Relaxed structures from a DFT study of CH2C adsorbed on Ir(111) precovered with 3.9 I per nm²

They can include metastable forms and reference structures, such as a clean host or a free molecule. Learned potentials proposed many of the starting structures, and made any amorphous part.

A slab (C2H2I4Ir96), relaxed in rev-vdW-DF2 with the first 64 atoms held:
104
Lattice="10.9144 0 0 -5.4572 9.4522 0 0 0 27.5" pbc="T T F"
Ir 1.364 0.788 6
Ir 4.093 0.788 6
Ir 6.822 0.788 6
Ir 9.55 0.788 6
Ir 0 3.151 6
Ir 2.729 3.151 6
Ir 5.457 3.151 6
Ir 8.186 3.151 6
Ir -1.364 5.514 6
Ir 1.364 5.514 6
Ir 4.093 5.514 6
Ir 6.822 5.514 6
Ir -2.729 7.877 6
Ir 0 7.877 6
Ir 2.729 7.877 6
Ir 5.457 7.877 6
Ir 0 0 8.228
Ir 2.729 0 8.228
Ir 5.457 0 8.228
Ir 8.186 0 8.228
Ir -1.364 2.363 8.228
Ir 1.364 2.363 8.228
Ir 4.093 2.363 8.228
Ir 6.822 2.363 8.228
Ir -2.729 4.726 8.228
Ir 0 4.726 8.228
Ir 2.729 4.726 8.228
Ir 5.457 4.726 8.228
Ir -4.093 7.089 8.228
Ir -1.364 7.089 8.228
Ir 1.364 7.089 8.228
Ir 4.093 7.089 8.228
Ir 0 1.575 10.456
Ir 2.729 1.575 10.456
Ir 5.457 1.575 10.456
Ir 8.186 1.575 10.456
Ir -1.364 3.938 10.456
Ir 1.364 3.938 10.456
Ir 4.093 3.938 10.456
Ir 6.822 3.938 10.456
Ir -2.729 6.301 10.456
Ir 0 6.301 10.456
Ir 2.729 6.301 10.456
Ir 5.457 6.301 10.456
Ir -4.093 8.665 10.456
Ir -1.364 8.665 10.456
Ir 1.364 8.665 10.456
Ir 4.093 8.665 10.456
Ir 1.364 0.788 12.684
Ir 4.093 0.788 12.684
Ir 6.822 0.788 12.684
Ir 9.55 0.788 12.684
Ir 0 3.151 12.684
Ir 2.729 3.151 12.684
Ir 5.457 3.151 12.684
Ir 8.186 3.151 12.684
Ir -1.364 5.514 12.684
Ir 1.364 5.514 12.684
Ir 4.093 5.514 12.684
Ir 6.822 5.514 12.684
Ir -2.729 7.877 12.684
Ir 0 7.877 12.684
Ir 2.729 7.877 12.684
Ir 5.457 7.877 12.684
Ir 2.718 0.003 14.932
Ir 5.455 0.013 14.889
Ir 1.376 2.372 14.922
Ir 4.118 2.354 14.907
Ir 6.817 2.363 14.901
Ir 9.541 2.363 14.927
Ir 0.005 4.716 14.896
Ir 2.734 4.708 14.895
Ir 5.469 4.723 14.921
Ir 8.183 4.723 14.884
Ir -4.086 7.087 14.907
Ir -1.357 7.079 14.917
Ir 1.365 7.1 14.913
Ir 4.088 7.071 14.909
Ir -5.45 9.449 14.88
Ir 2.741 9.444 14.905
Ir 0.002 1.576 17.068
Ir 8.232 1.564 17.089
Ir -1.355 3.909 17.1
Ir 1.342 3.913 17.088
Ir 6.843 3.95 17.086
Ir -2.703 6.307 17.1
Ir -0.021 6.332 17.086
Ir 2.751 6.299 17.084
Ir 5.444 6.256 17.092
Ir -1.368 8.632 17.063
Ir 1.364 8.645 17.083
Ir -4.058 8.672 17.101
Ir 4.091 8.67 17.075
Ir 2.674 1.537 17.177
Ir 5.457 1.567 17.227
Ir 4.097 3.971 17.158
C 4.078 2.444 18.408
C 3.171 1.856 19.323
I 1.375 5.535 19.348
I 5.441 7.91 19.343
I 6.967 0.65 19.407
I -2.728 4.727 19.385
H 3.446 0.927 19.832
H 2.447 2.49 19.844

A slab (C2H2I4Ir96), relaxed in rev-vdW-DF2 with the first 64 atoms held:
104
Lattice="10.9144 0 0 -5.4572 9.4522 0 0 0 27.5" pbc="T T F"
Ir 1.364 0.788 6
Ir 4.093 0.788 6
Ir 6.822 0.788 6
Ir 9.55 0.788 6
Ir 0 3.151 6
Ir 2.729 3.151 6
Ir 5.457 3.151 6
Ir 8.186 3.151 6
Ir -1.364 5.514 6
Ir 1.364 5.514 6
Ir 4.093 5.514 6
Ir 6.822 5.514 6
Ir -2.729 7.877 6
Ir 0 7.877 6
Ir 2.729 7.877 6
Ir 5.457 7.877 6
Ir 0 0 8.228
Ir 2.729 0 8.228
Ir 5.457 0 8.228
Ir 8.186 0 8.228
Ir -1.364 2.363 8.228
Ir 1.364 2.363 8.228
Ir 4.093 2.363 8.228
Ir 6.822 2.363 8.228
Ir -2.729 4.726 8.228
Ir 0 4.726 8.228
Ir 2.729 4.726 8.228
Ir 5.457 4.726 8.228
Ir -4.093 7.089 8.228
Ir -1.364 7.089 8.228
Ir 1.364 7.089 8.228
Ir 4.093 7.089 8.228
Ir 0 1.575 10.456
Ir 2.729 1.575 10.456
Ir 5.457 1.575 10.456
Ir 8.186 1.575 10.456
Ir -1.364 3.938 10.456
Ir 1.364 3.938 10.456
Ir 4.093 3.938 10.456
Ir 6.822 3.938 10.456
Ir -2.729 6.301 10.456
Ir 0 6.301 10.456
Ir 2.729 6.301 10.456
Ir 5.457 6.301 10.456
Ir -4.093 8.665 10.456
Ir -1.364 8.665 10.456
Ir 1.364 8.665 10.456
Ir 4.093 8.665 10.456
Ir 1.364 0.788 12.684
Ir 4.093 0.788 12.684
Ir 6.822 0.788 12.684
Ir 9.55 0.788 12.684
Ir 0 3.151 12.684
Ir 2.729 3.151 12.684
Ir 5.457 3.151 12.684
Ir 8.186 3.151 12.684
Ir -1.364 5.514 12.684
Ir 1.364 5.514 12.684
Ir 4.093 5.514 12.684
Ir 6.822 5.514 12.684
Ir -2.729 7.877 12.684
Ir 0 7.877 12.684
Ir 2.729 7.877 12.684
Ir 5.457 7.877 12.684
Ir 2.725 0.005 14.921
Ir 5.455 0.01 14.891
Ir 1.368 2.367 14.94
Ir 4.118 2.353 14.902
Ir 6.821 2.363 14.899
Ir 9.552 2.358 14.941
Ir 0.003 4.717 14.897
Ir 2.732 4.709 14.894
Ir 5.47 4.711 14.889
Ir 8.184 4.724 14.883
Ir -4.081 7.096 14.911
Ir -1.356 7.079 14.919
Ir 1.366 7.1 14.916
Ir 4.085 7.08 14.914
Ir 2.735 9.447 14.895
Ir -5.45 9.451 14.877
Ir 0 1.576 17.112
Ir 8.211 1.57 17.076
Ir -1.36 3.924 17.104
Ir 1.344 3.925 17.087
Ir 6.836 3.96 17.079
Ir -2.724 6.318 17.112
Ir -0.021 6.331 17.086
Ir 2.775 6.305 17.097
Ir 5.446 6.273 17.055
Ir -4.068 8.648 17.11
Ir -1.367 8.63 17.063
Ir 1.371 8.642 17.086
Ir 4.109 8.635 17.084
Ir 2.697 1.548 17.162
Ir 5.461 1.567 17.221
Ir 4.106 3.984 17.152
C 4.092 2.455 18.4
C 3.187 1.865 19.313
I 1.371 5.529 19.345
I 6.943 0.662 19.408
I 8.157 4.755 19.38
I 5.462 9.372 19.377
H 3.465 0.938 19.826
H 2.459 2.497 19.831

A slab (C2H2I4Ir96), relaxed in rev-vdW-DF2 with the first 64 atoms held:
104
Lattice="10.9144 0 0 -5.4572 9.4522 0 0 0 27.5" pbc="T T F"
Ir 1.364 0.788 6
Ir 4.093 0.788 6
Ir 6.822 0.788 6
Ir 9.55 0.788 6
Ir 0 3.151 6
Ir 2.729 3.151 6
Ir 5.457 3.151 6
Ir 8.186 3.151 6
Ir -1.364 5.514 6
Ir 1.364 5.514 6
Ir 4.093 5.514 6
Ir 6.822 5.514 6
Ir -2.729 7.877 6
Ir 0 7.877 6
Ir 2.729 7.877 6
Ir 5.457 7.877 6
Ir 0 0 8.228
Ir 2.729 0 8.228
Ir 5.457 0 8.228
Ir 8.186 0 8.228
Ir -1.364 2.363 8.228
Ir 1.364 2.363 8.228
Ir 4.093 2.363 8.228
Ir 6.822 2.363 8.228
Ir -2.729 4.726 8.228
Ir 0 4.726 8.228
Ir 2.729 4.726 8.228
Ir 5.457 4.726 8.228
Ir -4.093 7.089 8.228
Ir -1.364 7.089 8.228
Ir 1.364 7.089 8.228
Ir 4.093 7.089 8.228
Ir 0 1.575 10.456
Ir 2.729 1.575 10.456
Ir 5.457 1.575 10.456
Ir 8.186 1.575 10.456
Ir -1.364 3.938 10.456
Ir 1.364 3.938 10.456
Ir 4.093 3.938 10.456
Ir 6.822 3.938 10.456
Ir -2.729 6.301 10.456
Ir 0 6.301 10.456
Ir 2.729 6.301 10.456
Ir 5.457 6.301 10.456
Ir -4.093 8.665 10.456
Ir -1.364 8.665 10.456
Ir 1.364 8.665 10.456
Ir 4.093 8.665 10.456
Ir 1.364 0.788 12.684
Ir 4.093 0.788 12.684
Ir 6.822 0.788 12.684
Ir 9.55 0.788 12.684
Ir 0 3.151 12.684
Ir 2.729 3.151 12.684
Ir 5.457 3.151 12.684
Ir 8.186 3.151 12.684
Ir -1.364 5.514 12.684
Ir 1.364 5.514 12.684
Ir 4.093 5.514 12.684
Ir 6.822 5.514 12.684
Ir -2.729 7.877 12.684
Ir 0 7.877 12.684
Ir 2.729 7.877 12.684
Ir 5.457 7.877 12.684
Ir 0.009 0.011 14.91
Ir 2.728 0.001 14.947
Ir 5.453 0.008 14.906
Ir 1.379 2.361 14.911
Ir 4.118 2.353 14.905
Ir 6.817 2.36 14.88
Ir 9.544 2.356 14.912
Ir -2.717 4.726 14.917
Ir 0.009 4.729 14.894
Ir 2.719 4.703 14.914
Ir 5.458 4.731 14.911
Ir -4.089 7.085 14.908
Ir -1.364 7.095 14.881
Ir 1.358 7.098 14.925
Ir 4.097 7.08 14.88
Ir 2.742 9.442 14.904
Ir -0.001 1.555 17.086
Ir 8.2 1.58 17.078
Ir -1.405 3.94 17.081
Ir 1.375 3.972 17.095
Ir 6.847 3.956 17.06
Ir 5.453 6.241 17.104
Ir -2.724 6.274 17.098
Ir 0.029 6.306 17.095
Ir 2.733 6.28 17.071
Ir -1.365 8.64 17.086
Ir 1.397 8.623 17.09
Ir -4.075 8.674 17.093
Ir 4.083 8.654 17.074
Ir 2.699 1.547 17.174
Ir 5.477 1.581 17.206
Ir 4.093 3.999 17.177
C 4.107 2.446 18.398
C 3.24 1.829 19.326
I -0.122 3.156 19.349
I 5.425 7.875 19.341
I 7.018 0.697 19.405
I -1.368 7.085 19.387
H 3.542 0.894 19.806
H 2.539 2.448 19.893
